Relaxed structures from a DFT study of C on Se's site in free-standing monolayer InSe

They can include metastable forms and reference structures, such as a clean host or a free molecule. Learned potentials proposed many of the starting structures, and made any amorphous part.

A slab (CIn72Se71, charge +2), relaxed in r2SCAN+rVV10:
144
Lattice="24.0428 0 0 -12.0214 20.8217 0 0 0 21" pbc="T T F"
Se 0.216 2.287 7.324
Se -2.054 6.16 7.433
Se 2.113 5.918 7.451
Se 4.17 2.249 7.654
Se 0.026 9.424 7.651
Se 6.086 5.8 7.778
Se -4.065 9.334 7.791
Se 4.066 9.342 7.794
Se 8.103 2.293 7.878
In -1.768 3.717 7.859
Se 17.972 5.708 7.898
Se 10.057 5.783 7.91
Se 8.051 9.292 7.902
Se 16.004 9.268 7.936
Se -6.06 12.795 7.936
Se -2.013 12.804 7.85
Se 2.049 12.828 7.863
Se -4.022 16.233 7.949
Se 0.035 16.25 7.942
Se -5.996 19.646 7.894
Se -1.956 19.67 7.942
Se 12.094 2.309 7.974
Se 14.031 5.763 7.985
Se 12.026 9.271 7.958
Se 6.066 12.809 7.955
Se 10.033 12.786 8.016
Se 14.003 12.775 8.006
Se -8.094 16.302 8.04
Se 4.078 16.28 8.023
Se 16.151 2.307 8.089
Se 8.088 16.327 8.144
Se 12.009 16.278 8.09
Se 2.09 19.707 8.053
Se 6.112 19.779 8.141
Se -10.202 19.871 8.354
Se 10.121 19.865 8.396
In 2.205 3.626 8.719
In 0.146 7.072 8.778
In 6.066 3.481 9.047
In 4.051 6.983 8.967
In 19.951 7.023 9.027
In -1.996 10.455 9.033
In 2.033 10.478 9.047
In 8.038 6.958 9.143
In 4.11 0.077 9.179
In 10.057 3.477 9.202
In 12.015 6.954 9.23
In 16.004 6.975 9.225
In 10.024 10.432 9.236
In 14.011 10.435 9.242
In -6.035 10.467 9.174
In 6.043 10.453 9.163
In -4.01 13.907 9.19
In 0.011 13.909 9.16
In 4.035 13.919 9.225
In -1.994 17.361 9.222
In -3.987 20.813 9.179
In 12.039 0.003 9.263
Se 20.476 2.601 9.316
In 14.052 3.465 9.289
In -8.037 13.945 9.268
In 8.037 13.929 9.306
In 12.022 13.918 9.321
In -6.007 17.383 9.255
In 2.019 17.367 9.282
In 16.059 0.019 9.414
In -0.037 0.628 9.415
In 6.026 17.404 9.382
In 13.985 17.415 9.406
In 17.854 3.67 9.533
In 10.094 17.399 9.478
In 8.015 20.638 9.692
C -0.119 1.788 11.352
In 1.732 3.164 11.421
In 0.022 6.838 11.54
In 22.03 2.906 11.641
In 5.902 3.44 11.834
In 3.912 6.793 11.755
In 20 6.833 11.801
In -1.996 10.349 11.815
In 1.968 10.33 11.831
In 7.971 6.909 11.929
In 5.967 10.337 11.948
In -0.011 13.832 11.946
In 9.964 3.459 11.987
In 11.991 6.927 12.017
In 16.026 6.928 12.024
In 9.992 10.376 12.024
In 14.016 10.391 12.028
In 18.051 10.363 11.961
In -3.999 13.843 11.975
In 3.975 13.811 12.008
In -6.006 17.338 12.043
In -2.013 17.325 12.009
In -7.947 20.81 11.955
In -4.026 20.796 11.97
In -0.036 20.805 12.047
In 13.999 3.445 12.086
In 7.985 13.828 12.092
In 12.013 13.838 12.113
In 16.041 13.855 12.057
In 1.973 17.306 12.066
In 5.958 17.303 12.176
In 13.999 17.253 12.174
In 3.971 20.785 12.205
In 17.97 3.462 12.3
In 10.042 17.266 12.261
In 7.903 20.657 12.46
Se -1.944 5.377 12.562
In -0.048 0.085 12.675
Se 1.837 5.47 12.813
Se 3.74 2.364 12.995
Se -0.034 9.033 12.997
Se 5.905 5.737 13.112
Se -3.939 9.117 13.112
Se 3.917 9.087 13.088
Se 7.889 2.317 13.184
Se 7.962 9.197 13.244
Se -1.997 12.606 13.184
Se 1.957 12.591 13.201
Se 11.956 2.308 13.308
Se 9.959 5.771 13.255
Se 14.019 5.786 13.299
Se 18.09 5.858 13.337
Se 12.008 9.233 13.299
Se 16.051 9.242 13.272
Se 5.957 12.626 13.287
Se -5.976 12.659 13.267
Se 9.995 12.669 13.349
Se 14.044 12.686 13.337
Se -4.004 16.144 13.281
Se -0.037 16.116 13.284
Se -2.049 19.644 13.288
Se -6.013 19.665 13.31
Se 20.128 2.29 13.369
Se 3.943 16.094 13.354
Se 7.975 16.134 13.43
Se -7.975 16.164 13.372
Se 1.928 19.617 13.369
Se -9.938 19.665 13.358
Se 15.96 2.287 13.485
Se 12.04 16.109 13.506
Se 5.863 19.548 13.608
Se 9.997 19.571 13.676

A slab (CIn72Se71, charge +2, net moment 2 μB), relaxed in r2SCAN+rVV10:
144
Lattice="24.0428 0 0 -12.0214 20.8217 0 0 0 21" pbc="T T F"
Se 0.005 2.317 7.777
Se 16.007 2.305 7.846
Se 18.009 5.799 7.845
Se -4.009 9.278 7.849
Se 0.001 9.3 7.81
Se -7.994 16.18 7.846
Se 0 16.194 7.849
Se 7.996 16.18 7.844
Se 12.023 16.166 7.842
Se -5.97 19.642 7.808
Se 5.971 19.642 7.805
Se 4.046 2.301 7.915
Se 8.039 2.304 7.85
Se 12.022 2.312 7.854
Se 20 2.301 7.913
Se -2.009 5.822 7.919
Se 2.012 5.824 7.917
Se 6.037 5.799 7.855
Se 10.027 5.782 7.856
Se 14.018 5.783 7.855
Se 4.011 9.279 7.851
Se 8.018 9.262 7.856
Se 12.022 9.254 7.86
Se 16.027 9.262 7.855
Se -6.008 12.725 7.855
Se -2.003 12.734 7.855
Se 2.004 12.734 7.854
Se 6.01 12.725 7.854
Se 10.014 12.718 7.854
Se 14.031 12.718 7.854
Se -3.998 16.189 7.854
Se 3.999 16.188 7.852
Se -9.988 19.641 7.917
Se 9.989 19.641 7.913
Se -1.994 19.66 7.853
Se 1.995 19.66 7.852
In 0 0 9.025
In -2.004 3.47 9.026
In 2.011 3.474 9.032
In 12.022 0.001 9.136
In 6.088 3.499 9.127
In 10.037 3.476 9.14
In 14.009 3.475 9.138
In 17.957 3.502 9.123
In 12.023 6.945 9.14
In 0.002 7.049 9.131
In 4.071 6.992 9.128
In 8.051 6.961 9.137
In 15.998 6.959 9.134
In 19.971 6.991 9.126
In -2.002 10.433 9.129
In 2.003 10.434 9.13
In 6.026 10.424 9.14
In 10.023 10.409 9.14
In 14.022 10.409 9.139
In 18.02 10.423 9.139
In 12.023 13.844 9.132
In -4.007 13.881 9.137
In 0.001 13.89 9.135
In 4.009 13.881 9.136
In 8.011 13.865 9.137
In 16.033 13.864 9.138
In -5.991 17.341 9.127
In -1.995 17.347 9.134
In 1.996 17.347 9.133
In 5.992 17.34 9.124
In 10.008 17.27 9.121
In 14.036 17.27 9.123
In -7.919 20.769 9.128
In -3.987 20.809 9.128
In 3.989 20.81 9.125
In 7.921 20.768 9.125
In 12.022 0.002 11.921
In 6.054 3.499 11.911
In 10.027 3.475 11.929
In 14.018 3.474 11.927
In 17.989 3.502 11.906
In 12.023 6.944 11.928
In 0.001 7.018 11.898
In 4.054 6.963 11.912
In 8.047 6.959 11.925
In 16.001 6.957 11.922
In 19.987 6.962 11.909
In -2.001 10.423 11.92
In 2.001 10.424 11.92
In 6.02 10.416 11.929
In 10.022 10.41 11.928
In 14.023 10.41 11.927
In 18.026 10.416 11.928
In 12.023 13.848 11.92
In -4.008 13.88 11.922
In 0.001 13.888 11.921
In 4.009 13.88 11.921
In 8.014 13.873 11.926
In 16.03 13.873 11.926
In -5.999 17.347 11.917
In -1.997 17.348 11.92
In 1.999 17.348 11.919
In 5.999 17.347 11.914
In 10.025 17.297 11.905
In 14.019 17.298 11.906
In -7.946 20.783 11.895
In -3.996 20.812 11.918
In 3.998 20.814 11.915
In 7.946 20.782 11.892
In -0.002 0.174 11.952
In -1.854 3.38 11.953
In 1.858 3.386 11.955
C 0.003 2.315 12.204
Se 3.962 2.322 13.068
Se 20.08 2.322 13.062
Se -1.989 5.737 13.063
Se 1.989 5.74 13.069
Se -10.05 19.699 13.06
Se 10.048 19.698 13.06
Se 8.008 2.306 13.195
Se 12.023 2.311 13.205
Se 16.038 2.307 13.193
Se 6.024 5.791 13.192
Se 10.023 5.782 13.21
Se 14.024 5.782 13.206
Se 18.02 5.79 13.195
Se -3.997 9.249 13.196
Se 0 9.27 13.223
Se 3.998 9.252 13.197
Se 8.016 9.259 13.21
Se 12.023 9.255 13.205
Se 16.03 9.257 13.207
Se -6.009 12.726 13.205
Se -2.003 12.725 13.197
Se 2.004 12.726 13.198
Se 6.01 12.727 13.205
Se 10.016 12.724 13.206
Se 14.028 12.724 13.206
Se -8.013 16.206 13.194
Se -4.006 16.195 13.196
Se 0.001 16.195 13.203
Se 4.008 16.195 13.195
Se 8.014 16.206 13.193
Se 12.021 16.181 13.193
Se -5.996 19.657 13.221
Se -2.002 19.664 13.197
Se 2.004 19.664 13.195
Se 5.997 19.656 13.218

A slab (CIn72Se71), relaxed in r2SCAN+rVV10:
144
Lattice="24.0428 0 0 -12.0214 20.8217 0 0 0 21" pbc="T T F"
Se 19.873 2.284 7.535
Se 9.912 19.539 7.535
Se -0.118 2.245 7.554
Se -2.003 5.902 7.694
Se -9.915 19.607 7.694
Se 5.929 19.618 7.727
Se 15.94 2.316 7.806
Se 18.001 5.807 7.802
Se 7.972 16.116 7.806
Se 12.026 16.156 7.802
Se 11.935 2.321 7.927
Se 13.979 5.788 7.886
Se 0.016 9.24 7.918
Se 11.993 9.237 7.919
Se -4.013 9.288 7.87
Se 16.015 9.262 7.877
Se 5.974 12.645 7.927
Se -6.01 12.724 7.884
Se -2 12.724 7.9
Se 1.996 12.678 7.937
Se 9.998 12.682 7.886
Se 14.025 12.708 7.877
Se 3.967 16.149 7.855
Se -7.988 16.173 7.87
Se -4.006 16.198 7.9
Se -0.02 16.183 7.9
Se -6.014 19.686 7.919
Se -2.048 19.681 7.937
Se 1.945 19.653 7.855
Se 7.873 2.332 8.043
Se 9.952 5.772 7.983
Se 3.953 9.122 8.043
Se 7.971 9.203 7.983
Se 5.926 5.734 8.065
Se 3.719 2.369 8.366
Se 1.908 5.506 8.366
In 21.872 3.47 8.762
In 11.938 20.677 8.762
In 7.997 20.811 8.866
In 18.008 3.448 9.004
In 9.986 17.341 9.004
In 16.015 6.935 9.127
In 20.037 6.931 9.063
In 12.01 13.872 9.127
In 1.995 17.346 9.145
In 5.993 17.338 9.064
In 14.017 17.357 9.064
In 3.987 20.812 9.064
In 13.983 3.468 9.15
In -0.107 6.947 9.219
In 11.996 6.931 9.202
In -2.003 10.407 9.167
In 9.997 10.394 9.202
In 14.014 10.404 9.167
In 18.023 10.412 9.157
In 7.991 13.846 9.15
In -4.011 13.879 9.166
In -0.004 13.875 9.186
In 3.996 13.865 9.183
In 16.026 13.872 9.157
In -6.013 17.354 9.167
In -2.011 17.351 9.186
In -8.062 20.726 9.219
In -0.019 20.819 9.183
In 9.949 3.457 9.251
In 7.959 6.908 9.288
In 1.978 10.386 9.254
In 5.965 10.357 9.251
In -4.041 20.811 9.254
In 5.897 3.463 9.399
In 3.944 6.845 9.399
In 1.386 3.114 9.504
In 0.174 0.304 11.489
C 0.424 2.558 11.495
In -1.653 3.468 11.489
In 20.131 0.055 11.655
In 16.091 0.015 11.846
In 18.197 3.458 11.789
In 6.055 17.398 11.846
In 10.09 17.5 11.789
In 14.098 3.47 11.933
In -3.938 6.882 11.854
In 16.066 6.93 11.911
In -5.993 10.399 11.941
In -8.016 13.902 11.941
In 8.051 13.944 11.933
In 12.031 13.919 11.911
In -10.034 17.441 11.854
In 2.037 17.37 11.931
In 12.063 0.003 11.966
In 10.054 3.464 12.036
In 12.05 6.942 11.987
In -0.024 6.994 12.003
In -1.989 10.418 11.955
In 2.007 10.428 12.039
In 6.024 10.445 12.036
In 10.034 10.435 11.987
In 14.04 10.419 11.953
In -4.003 13.883 11.951
In 0.013 13.894 11.971
In 4.031 13.915 11.966
In -5.997 17.36 11.955
In -1.986 17.356 11.971
In -7.979 20.774 12.003
In -3.99 20.816 12.039
In 8.034 6.952 12.077
In 6.066 3.522 12.167
In 4.08 6.962 12.167
In 1.906 3.414 12.737
Se 20.339 2.357 12.892
Se 10.207 19.905 12.892
Se 6.148 19.744 13.045
Se 16.178 2.328 13.108
Se -1.956 5.606 13.084
Se 18.095 5.741 13.119
Se 8.102 16.316 13.108
Se 12.016 16.27 13.119
Se -10.148 19.795 13.085
Se 12.104 2.315 13.246
Se 14.079 5.778 13.219
Se -3.982 9.19 13.173
Se 16.047 9.237 13.208
Se 12.044 9.267 13.247
Se -6.012 12.723 13.215
Se -2.001 12.731 13.234
Se 14.02 12.749 13.208
Se 6.053 12.795 13.246
Se 10.04 12.774 13.219
Se -8.057 16.248 13.173
Se -4 16.193 13.234
Se 0.038 16.216 13.23
Se 4.074 16.256 13.188
Se 2.09 19.692 13.188
Se 10.065 5.787 13.302
Se -0.014 9.287 13.308
Se 8.041 9.293 13.301
Se 2.026 12.769 13.263
Se -5.989 19.636 13.308
Se -1.954 19.662 13.263
Se 4.1 2.231 13.435
Se 8.074 2.293 13.357
Se 1.979 5.905 13.435
Se 4.02 9.316 13.357
Se 6.069 5.817 13.465

A slab (CIn72Se71), relaxed in r2SCAN+rVV10:
144
Lattice="24.0428 0 0 -12.0214 20.8217 0 0 0 21" pbc="T T F"
Se -0.001 2.314 7.819
Se 4.014 2.311 7.829
Se 8.016 2.314 7.838
Se 12.021 2.315 7.845
Se 16.026 2.314 7.839
Se 20.028 2.311 7.827
Se -2.006 5.791 7.826
Se 2.005 5.791 7.829
Se 6.014 5.785 7.829
Se 10.018 5.783 7.846
Se 14.024 5.783 7.846
Se 18.028 5.785 7.83
Se -4.009 9.255 7.839
Se 0 9.262 7.821
Se 4.009 9.255 7.838
Se 8.015 9.254 7.846
Se 12.021 9.253 7.848
Se 16.027 9.254 7.846
Se -6.013 12.723 7.844
Se -2.005 12.726 7.838
Se 2.004 12.725 7.838
Se 6.012 12.723 7.845
Se 10.017 12.723 7.846
Se 14.025 12.723 7.846
Se -8.015 16.192 7.839
Se -4.007 16.193 7.838
Se 0 16.194 7.839
Se 4.006 16.193 7.839
Se 8.014 16.192 7.839
Se 12.021 16.19 7.83
Se -10.013 19.66 7.829
Se -6.004 19.66 7.821
Se -2.002 19.664 7.838
Se 2.001 19.664 7.838
Se 6.003 19.66 7.82
Se 10.012 19.659 7.83
In 0 0 9.1
In 12.021 -0.001 9.116
In -2.006 3.471 9.098
In 2.004 3.471 9.099
In 6.011 3.474 9.108
In 10.016 3.469 9.12
In 14.026 3.469 9.12
In 18.032 3.473 9.107
In 4.011 6.938 9.108
In 8.011 6.939 9.118
In 12.021 6.94 9.123
In 16.03 6.939 9.117
In 20.033 6.938 9.107
In -0.001 6.952 9.098
In -6.01 10.41 9.12
In -2.001 10.41 9.109
In 2.001 10.41 9.109
In 6.009 10.41 9.12
In 10.017 10.41 9.123
In 14.025 10.41 9.123
In -8.015 13.882 9.12
In -4.007 13.881 9.115
In 0 13.881 9.114
In 4.007 13.88 9.116
In 8.014 13.882 9.12
In 12.021 13.883 9.118
In 10.021 17.348 9.108
In 14.021 17.349 9.108
In -6.01 17.353 9.109
In -2.004 17.351 9.114
In 2.003 17.351 9.114
In 6.01 17.353 9.109
In -8.004 20.815 9.099
In -4.009 20.82 9.109
In 4.009 20.819 9.109
In 8.003 20.816 9.098
In 4.007 -0.001 11.88
In 8.007 0 11.895
In 12.021 0 11.9
In 16.036 0 11.894
In 20.035 0 11.88
In 0 0.192 11.931
In -1.838 3.374 11.928
In 1.837 3.374 11.929
In 5.978 3.474 11.89
In 10.008 3.467 11.905
In 14.034 3.468 11.905
In 18.065 3.474 11.889
In -0.001 6.939 11.879
In 3.995 6.909 11.889
In 8.007 6.936 11.903
In 12.021 6.938 11.907
In 16.035 6.936 11.903
In 20.049 6.909 11.889
In -6.004 10.403 11.905
In -2.001 10.404 11.894
In 2.001 10.403 11.894
In 6.004 10.403 11.906
In 10.016 10.411 11.908
In 14.026 10.411 11.907
In -8.017 13.89 11.906
In -4.008 13.88 11.9
In 0 13.879 11.899
In 4.007 13.88 11.9
In 8.017 13.89 11.906
In 12.021 13.889 11.904
In -6.015 17.357 11.895
In -2.005 17.352 11.899
In 2.005 17.352 11.899
In 6.015 17.357 11.895
In 10.038 17.376 11.89
In 14.004 17.377 11.89
C 0 2.313 12.364
Se 3.951 2.318 13.132
Se 20.091 2.318 13.133
Se -1.98 5.732 13.133
Se 1.98 5.733 13.132
Se -10.05 19.71 13.133
Se 10.049 19.71 13.132
Se 7.989 2.315 13.166
Se 12.021 2.314 13.175
Se 16.054 2.315 13.165
Se 6.001 5.778 13.178
Se 10.013 5.782 13.179
Se 14.029 5.782 13.179
Se 18.041 5.778 13.176
Se -3.996 9.23 13.165
Se 0 9.243 13.171
Se 3.996 9.23 13.166
Se 8.011 9.25 13.179
Se 12.021 9.253 13.181
Se 16.031 9.25 13.179
Se -6.012 12.723 13.175
Se -2.004 12.718 13.171
Se 2.004 12.718 13.171
Se 6.011 12.723 13.175
Se 10.019 12.728 13.179
Se 14.024 12.728 13.179
Se -8.029 16.215 13.165
Se -4.013 16.196 13.171
Se 0 16.194 13.173
Se 4.012 16.196 13.171
Se 8.028 16.215 13.166
Se 12.021 16.204 13.178
Se -6.02 19.669 13.172
Se -2.009 19.668 13.171
Se 2.008 19.668 13.171
Se 6.019 19.669 13.172

A slab (CIn72Se71, net moment 2 μB), relaxed in r2SCAN+rVV10:
144
Lattice="24.0428 0 0 -12.0214 20.8217 0 0 0 21" pbc="T T F"
Se 0.067 2.307 7.812
Se 4.043 2.31 7.792
Se 2.02 5.817 7.777
Se 10.012 19.66 7.833
Se 8.034 2.314 7.857
Se 12.032 2.316 7.874
Se 16.034 2.313 7.874
Se 20.04 2.298 7.922
Se -1.989 5.788 7.936
Se 6.024 5.788 7.85
Se 10.028 5.786 7.867
Se 14.032 5.783 7.881
Se 18.035 5.786 7.879
Se -4.004 9.255 7.875
Se 0.002 9.271 7.85
Se 4.016 9.269 7.858
Se 8.023 9.259 7.864
Se 12.029 9.255 7.877
Se 16.035 9.255 7.883
Se -6.008 12.722 7.879
Se -2.003 12.725 7.873
Se 2.006 12.733 7.862
Se 6.016 12.729 7.866
Se 10.023 12.725 7.87
Se 14.031 12.724 7.875
Se -8.009 16.19 7.865
Se -4.004 16.193 7.868
Se 0.001 16.196 7.868
Se 4.005 16.193 7.865
Se 8.015 16.195 7.866
Se 12.027 16.192 7.863
Se -10.012 19.662 7.864
Se -6.001 19.661 7.85
Se -1.996 19.664 7.863
Se 2.005 19.666 7.872
Se 5.999 19.657 7.853
In 4.02 0.023 9.113
In 8.017 0.001 9.132
In 12.021 0 9.146
In 24.038 -0.002 9.133
In -1.927 3.425 9.086
In 2.078 3.515 9.107
In 6.012 3.464 9.114
In 10.023 3.472 9.145
In 4.005 6.939 9.109
In 8.019 6.942 9.136
In 0.069 6.962 9.127
In -1.995 10.412 9.147
In 2.01 10.419 9.133
In 6.018 10.415 9.14
In 10.021 10.413 9.147
In -4.004 13.885 9.149
In 0.003 13.883 9.144
In 4.01 13.881 9.141
In 8.019 13.882 9.144
In 12.025 13.883 9.145
In 6.008 17.347 9.139
In -10.011 17.353 9.138
In -6.009 17.357 9.138
In -2.003 17.354 9.143
In 2.004 17.35 9.144
In 10.023 17.358 9.128
In 4.009 20.817 9.147
In 8.011 20.769 9.142
In 14.029 3.469 9.155
In 18.021 3.478 9.156
In 12.023 6.942 9.152
In 16.029 6.944 9.157
In 20.024 6.955 9.162
In -6.005 10.413 9.158
In 14.028 10.414 9.155
In -8.011 13.885 9.151
In 3.994 0.024 11.9
In 8.003 0.005 11.917
In 12.015 0.001 11.93
In 1.874 3.412 11.894
In 5.966 3.465 11.901
In 10.005 3.471 11.929
In 14.028 3.468 11.941
In 18.036 3.48 11.938
In 0.043 6.944 11.909
In 3.986 6.909 11.898
In 8.01 6.938 11.92
In 12.018 6.94 11.937
In 16.027 6.944 11.943
In 20.034 6.929 11.943
In -6.002 10.409 11.944
In -1.997 10.407 11.932
In 2.006 10.408 11.919
In 6.01 10.404 11.925
In 10.017 10.412 11.932
In 14.027 10.416 11.939
In -8.017 13.896 11.937
In -4.007 13.886 11.933
In 0.002 13.881 11.929
In 4.009 13.878 11.926
In 8.018 13.885 11.929
In 12.023 13.887 11.93
In 6.009 17.35 11.925
In -10.033 17.385 11.922
In -6.018 17.363 11.923
In -2.008 17.356 11.928
In 2.002 17.35 11.929
In 10.032 17.373 11.915
In 4.009 20.819 11.932
In 8.012 20.786 11.92
In -0.032 0.169 11.958
In -1.823 3.346 11.995
C 0.058 2.306 12.326
Se 20.084 2.307 13.138
Se -1.966 5.73 13.124
Se 3.95 2.329 13.167
Se 7.986 2.32 13.183
Se 12.016 2.315 13.205
Se 16.041 2.31 13.213
Se 1.998 5.739 13.181
Se 6 5.778 13.176
Se 10.012 5.784 13.205
Se 14.025 5.783 13.214
Se 18.034 5.782 13.223
Se -3.994 9.243 13.216
Se 0.006 9.247 13.201
Se 4.003 9.231 13.179
Se 8.013 9.25 13.201
Se 12.022 9.256 13.21
Se 16.032 9.256 13.216
Se -6.011 12.73 13.209
Se -2.002 12.722 13.204
Se 2.006 12.72 13.2
Se 6.013 12.722 13.2
Se 10.02 12.728 13.205
Se 14.025 12.732 13.21
Se -8.027 16.218 13.2
Se -4.014 16.202 13.202
Se -0.003 16.196 13.203
Se 4.008 16.192 13.202
Se 8.026 16.208 13.191
Se 12.02 16.205 13.197
Se -10.052 19.718 13.158
Se -6.028 19.679 13.186
Se -2.014 19.671 13.2
Se 2.001 19.666 13.203
Se 6.007 19.659 13.212
Se 10.038 19.69 13.189

A slab (CIn72Se71, charge +1, net moment 1 μB), relaxed in r2SCAN+rVV10:
144
Lattice="24.0428 0 0 -12.0214 20.8217 0 0 0 21" pbc="T T F"
Se -0.059 2.209 7.512
Se 9.924 19.514 7.509
Se 19.865 2.258 7.65
Se -9.905 19.586 7.678
Se 5.909 19.594 7.702
Se 15.932 2.31 7.796
Se 17.999 5.824 7.807
Se 7.971 16.11 7.815
Se 12.034 16.141 7.801
Se 11.939 2.319 7.931
Se 13.983 5.789 7.904
Se -1.986 5.89 7.908
Se 11.999 9.239 7.933
Se -4 9.279 7.906
Se 16.022 9.265 7.905
Se 5.976 12.644 7.939
Se -6.001 12.716 7.906
Se -1.995 12.708 7.933
Se 10.002 12.679 7.896
Se 14.032 12.704 7.889
Se 3.962 16.137 7.862
Se -7.975 16.161 7.873
Se -3.996 16.186 7.908
Se -0.019 16.174 7.91
Se 1.945 19.647 7.862
Se -5.997 19.671 7.904
Se -2.042 19.673 7.939
Se 7.888 2.329 8.034
Se 9.96 5.773 7.99
Se 0.018 9.236 7.952
Se 7.976 9.207 7.995
Se 1.996 12.672 7.959
Se 5.941 5.744 8.063
Se 3.955 9.127 8.069
Se 3.762 2.355 8.336
Se 1.927 5.528 8.369
In 21.952 3.393 8.646
In 11.952 20.627 8.738
In 7.986 20.701 8.863
In 17.939 3.483 9.017
In 9.995 17.315 9.002
In 19.965 6.963 9.142
In 12.015 13.86 9.138
In 5.983 17.321 9.068
In 14.028 17.333 9.06
In 3.985 20.804 9.062
In 13.976 3.465 9.159
In 11.996 6.935 9.218
In 16.002 6.945 9.152
In -1.996 10.406 9.214
In 10.002 10.394 9.218
In 14.012 10.407 9.188
In 18.026 10.417 9.188
In 7.995 13.837 9.162
In -4.007 13.877 9.189
In 0 13.875 9.21
In 4 13.859 9.2
In 16.03 13.865 9.172
In -6.002 17.345 9.17
In -2.007 17.347 9.196
In 1.994 17.339 9.155
In -8.041 20.702 9.196
In -0.02 20.816 9.188
In 9.956 3.459 9.256
In 7.975 6.916 9.298
In -0.013 6.999 9.317
In 1.987 10.395 9.286
In 5.977 10.362 9.269
In -4.033 20.808 9.25
In 1.466 3.12 9.445
In 5.932 3.472 9.391
In 3.982 6.854 9.417
C 0.47 2.556 11.414
In 0.168 0.276 11.458
In -1.566 3.471 11.56
In 8.099 20.796 11.634
In 16.088 0.012 11.846
In 18.107 3.509 11.792
In 10.096 17.487 11.79
In 14.083 3.47 11.945
In -3.993 6.923 11.92
In 16.05 6.942 11.941
In 8.054 13.94 11.946
In 12.032 13.915 11.923
In -10.033 17.433 11.851
In 2.036 17.369 11.94
In 6.051 17.394 11.853
In 12.058 0.003 11.971
In 10.05 3.467 12.043
In 12.045 6.948 12.003
In -5.996 10.412 11.976
In -1.987 10.43 12.004
In 10.037 10.438 12.004
In 14.034 10.426 11.974
In -8.018 13.906 11.957
In -4.004 13.893 11.974
In 0.016 13.902 11.996
In 4.038 13.918 11.984
In -5.994 17.362 11.959
In -1.986 17.358 11.982
In -7.973 20.764 11.976
In -3.99 20.818 12.037
In 0.029 7.049 12.087
In 8.043 6.958 12.089
In 2.013 10.444 12.074
In 6.034 10.451 12.055
In 6.081 3.534 12.16
In 4.1 6.972 12.189
Se 20.345 2.371 12.716
In 1.92 3.455 12.701
Se 10.216 19.914 12.889
Se 16.166 2.319 13.131
Se -1.946 5.618 13.056
Se 8.104 16.324 13.111
Se 12.02 16.275 13.126
Se 6.144 19.747 13.062
Se -10.154 19.812 13.061
Se 18.071 5.743 13.182
Se 14.072 5.774 13.235
Se -3.984 9.21 13.237
Se 16.044 9.245 13.235
Se -6.015 12.735 13.24
Se 10.043 12.778 13.236
Se 14.02 12.755 13.228
Se 0.038 16.226 13.249
Se -8.059 16.26 13.181
Se 4.076 16.262 13.201
Se 2.092 19.696 13.19
Se 12.097 2.313 13.256
Se 10.065 5.785 13.315
Se 8.045 9.293 13.32
Se 12.044 9.268 13.268
Se -2.001 12.745 13.264
Se 2.033 12.782 13.29
Se 6.058 12.8 13.266
Se -4.002 16.204 13.25
Se -5.998 19.646 13.305
Se -1.959 19.667 13.269
Se 4.079 2.236 13.388
Se 8.067 2.292 13.36
Se -0.008 9.323 13.381
Se 4.026 9.318 13.379
Se 6.078 5.813 13.477
Se 2.002 5.903 13.491
